Relaxed structures: Si0.125Ge0.875/Si0.875Ge0.125 on Si0.75Ge0.25(001)

Each layer is strained to the substrate's lattice, and an alloy is one quasirandom cell.

A superlattice of the two layers (Ge46Si50), relaxed in r2SCAN:
96
Lattice="7.7584 0 0 0 7.7584 0 0 0 33.4515" pbc="T T T"
Si 0.024 0.008 0.711
Ge 0 3.872 0.681
Ge 3.88 3.909 0.691
Ge 3.854 7.731 0.721
Si 1.914 0.002 2.112
Ge 5.845 0.001 2.114
Ge 1.939 3.879 2.131
Ge 5.819 3.879 2.132
Ge 1.927 5.851 3.537
Ge 1.964 1.909 3.55
Ge 5.793 1.936 3.575
Ge 5.83 5.823 3.564
Ge 0.004 1.936 4.986
Si 3.873 1.932 4.981
Ge 0.005 5.823 5.011
Ge 3.873 5.826 4.982
Ge 0 0.01 6.444
Ge 3.878 0.028 6.407
Ge 0.004 3.87 6.438
Ge 3.874 3.851 6.401
Ge 1.949 0.01 7.869
Ge 5.808 0.01 7.868
Ge 1.945 3.869 7.874
Ge 5.813 3.869 7.873
Ge 1.964 1.936 9.332
Ge 5.795 1.932 9.338
Ge 1.94 5.822 9.302
Ge 5.818 5.826 9.307
Si 3.875 1.934 10.741
Ge 3.876 5.823 10.744
Ge 0.004 1.909 10.764
Ge 0.004 5.851 10.765
Ge 3.878 3.849 12.147
Si 0.025 0.007 12.197
Ge 3.851 0.029 12.168
Ge 0 3.875 12.177
Si 1.922 0.011 13.579
Ge 5.836 0.011 13.577
Ge 1.948 3.869 13.606
Ge 5.809 3.868 13.605
Ge 1.96 1.905 15.033
Ge 5.813 5.826 15.016
Ge 1.943 5.853 14.994
Ge 5.796 1.931 15.056
Ge 0.003 5.825 16.45
Ge 0.004 1.933 16.476
Si 3.873 1.927 16.463
Ge 3.875 5.831 16.462
Si 3.879 0.025 17.847
Si 0.003 3.888 17.843
Si 3.876 3.854 17.819
Si 7.758 7.749 17.858
Si 1.942 3.881 19.175
Si 5.816 3.879 19.179
Si 1.94 7.755 19.193
Si 5.818 7.757 19.197
Si 1.915 1.946 20.516
Si 5.843 1.943 20.532
Si 1.948 5.811 20.539
Si 5.811 5.814 20.544
Si 0.01 1.945 21.892
Ge 3.87 1.944 21.893
Si 0.004 5.812 21.882
Si 3.875 5.812 21.904
Si 0.005 3.882 23.247
Si 0.029 7.753 23.223
Si 3.875 3.898 23.279
Si 3.85 7.738 23.255
Ge 5.826 0.017 24.596
Si 1.932 3.886 24.619
Si 5.827 3.862 24.597
Si 1.932 7.75 24.618
Si 1.916 1.942 25.955
Si 5.844 1.965 25.975
Si 1.937 5.816 25.984
Ge 5.822 5.79 26.006
Si 0.005 1.946 27.335
Ge 3.876 1.948 27.342
Si 0.029 5.814 27.358
Si 3.85 5.812 27.366
Si 0.005 0 28.682
Si 0.009 3.88 28.699
Si 3.872 3.9 28.74
Si 3.875 7.738 28.715
Si 1.93 7.756 30.047
Si 5.83 7.75 30.039
Si 1.924 3.882 30.071
Si 5.835 3.889 30.063
Si 1.91 1.932 31.391
Si 5.85 1.928 31.384
Si 1.926 5.828 31.414
Si 5.834 5.832 31.418
Ge 3.879 1.932 32.739
Si 3.876 5.829 32.74
Si 0.002 1.907 32.765
Si 0.004 5.852 32.785
